Relaxed structures: Ge/ZnSe0.375Te0.625 on In0.3125Al0.25Ga0.4375As(110)

Each layer is strained to the substrate's lattice, and an alloy is one quasirandom cell.

Bulk ZnSe0.375Te0.625, strained in its (110) plane (ZnSe0.375Te0.625), relaxed in r2SCAN+rVV10:
{"group": "Pm", "cell": {"a": 8.526, "b": 8.19, "c": 11.582, "beta": 90.0}, "sites": [["Se", "1a", 0.3783, 0, 0.632], ["Se", "1a", 0.3788, 0, 0.1214], ["Se", "1a", 0.8705, 0, 0.6326], ["Se", "1b", 0.3802, 0.5, 0.6314], ["Se", "2c", 0.6204, 0.2459, 0.8707], ["Te", "1a", 0.8716, 0, 0.1227], ["Te", "1b", 0.3787, 0.5, 0.1222], ["Te", "1b", 0.871, 0.5, 0.1213], ["Te", "1b", 0.8718, 0.5, 0.6321], ["Te", "2c", 0.1286, 0.246, 0.8731], ["Te", "2c", 0.129, 0.246, 0.3813], ["Te", "2c", 0.6216, 0.2456, 0.3822], ["Zn", "1a", 0.1244, 0, 0.7346], ["Zn", "1a", 0.1378, 0, 0.2391], ["Zn", "1a", 0.6123, 0, 0.2429], ["Zn", "1a", 0.6234, 0, 0.7482], ["Zn", "1b", 0.1245, 0.5, 0.2478], ["Zn", "1b", 0.1383, 0.5, 0.7432], ["Zn", "1b", 0.6135, 0.5, 0.757], ["Zn", "1b", 0.6252, 0.5, 0.2528], ["Zn", "2c", 0.3765, 0.2493, 0.5149], ["Zn", "2c", 0.3869, 0.238, 0.9954], ["Zn", "2c", 0.8624, 0.2489, 0.9855], ["Zn", "2c", 0.8745, 0.2371, 0.5061]]}

A superlattice of the two layers (64 Ge, 12 Se, 20 Te and 32 Zn atoms), relaxed in r2SCAN:
128
Lattice="8.1897 0 0 0 11.582 0 0 0 32.8931" pbc="T T T"
Ge 2.048 4.404 0.943
Ge 6.143 4.403 0.932
Ge 2.048 10.168 0.912
Ge 6.143 10.166 0.945
Ge 0.002 11.549 1.136
Ge 4.094 11.549 1.136
Ge 0.003 5.777 1.161
Ge 4.093 5.777 1.161
Ge 4.097 1.589 2.987
Ge 8.189 1.589 2.987
Ge 2.048 3 2.965
Ge 6.143 3.007 2.959
Ge 4.098 7.396 3.001
Ge 8.188 7.396 3.001
Ge 2.048 8.802 2.962
Ge 6.143 8.81 2.991
Ge 6.143 4.46 4.95
Ge 0.001 0.1 4.959
Ge 4.095 0.1 4.959
Ge 2.048 4.459 4.955
Ge 0.001 5.887 4.953
Ge 4.095 5.887 4.953
Ge 2.048 10.256 4.951
Ge 6.143 10.259 4.974
Ge 0.002 1.574 6.938
Ge 4.094 1.574 6.938
Ge 2.048 3 6.945
Ge 6.143 2.997 6.934
Ge 0.002 7.357 6.933
Ge 4.094 7.357 6.933
Ge 2.048 8.787 6.933
Ge 6.143 8.784 6.947
Ge 0 0.105 8.917
Ge 4.094 0.105 8.917
Ge 2.047 4.46 8.935
Ge 6.142 4.463 8.915
Ge 0 5.889 8.911
Ge 4.095 5.889 8.911
Ge 2.047 10.261 8.912
Ge 6.142 10.263 8.92
Ge 4.098 1.561 10.909
Ge 8.186 1.561 10.909
Ge 2.047 2.985 10.925
Ge 6.142 2.994 10.898
Ge 4.097 7.37 10.876
Ge 8.187 7.37 10.876
Ge 2.047 8.788 10.889
Ge 6.142 8.796 10.897
Ge 0.003 0.106 12.901
Ge 4.091 0.106 12.901
Ge 2.047 4.511 12.878
Ge 6.142 4.505 12.852
Ge 0 5.921 12.855
Ge 4.094 5.921 12.855
Ge 2.047 10.277 12.863
Ge 6.142 10.263 12.886
Ge 6.142 2.868 14.684
Ge 6.142 8.636 14.74
Ge 2.047 8.669 14.719
Ge 2.047 2.909 14.752
Ge 0.005 1.517 14.92
Ge 4.089 1.517 14.92
Ge 0.019 7.26 14.909
Ge 4.075 7.26 14.909
Zn 0.115 5.75 16.769
Zn 3.979 5.75 16.769
Zn 0.003 0.198 16.917
Zn 4.09 0.198 16.917
Se 2.047 4.185 16.928
Te 6.142 4.224 16.967
Te 2.047 10.12 16.984
Te 6.141 10.116 16.963
Zn 2.046 2.799 19.047
Zn 6.141 8.519 19.029
Se 0.032 1.381 19.091
Se 4.061 1.381 19.091
Te 0.04 7.023 19.059
Te 4.053 7.023 19.059
Zn 6.141 2.697 19.151
Zn 2.046 8.643 19.162
Se 2.047 4.154 21.13
Se 6.142 4.165 21.127
Se 2.047 10.068 21.138
Te 6.142 10.054 21.117
Zn 0.095 11.529 21.078
Zn 3.999 11.529 21.078
Zn 0.009 5.515 21.162
Zn 4.085 5.515 21.162
Zn 6.142 2.861 23.183
Zn 2.047 8.699 23.185
Te 0.03 1.355 23.277
Te 4.064 1.355 23.277
Zn 2.047 2.955 23.284
Te 0.034 7.056 23.27
Te 4.06 7.056 23.27
Zn 6.142 8.595 23.279
Se 2.048 4.152 25.442
Zn 0.105 5.618 25.444
Zn 3.99 5.618 25.444
Te 6.142 10.05 25.446
Zn 0.009 0.039 25.539
Zn 4.086 0.039 25.539
Te 6.142 4.158 25.451
Te 2.048 10.038 25.457
Zn 2.048 2.802 27.53
Zn 6.143 8.531 27.541
Se 0.034 1.388 27.584
Se 4.062 1.388 27.583
Zn 6.143 2.703 27.641
Te 0.038 7.033 27.614
Te 4.058 7.033 27.614
Zn 2.048 8.652 27.669
Se 2.048 4.115 29.622
Se 6.143 4.117 29.649
Se 2.048 10.072 29.642
Te 6.143 10.055 29.625
Zn 0.091 11.523 29.564
Zn 4.005 11.523 29.563
Zn 0.003 5.468 29.691
Zn 4.094 5.468 29.691
Te 0.013 1.395 31.77
Te 4.084 1.395 31.77
Te 0.014 7.124 31.753
Te 4.082 7.124 31.753
Zn 2.048 8.832 31.802
Zn 2.048 3.049 31.858
Zn 6.143 3.029 31.86
Zn 6.143 8.754 31.905
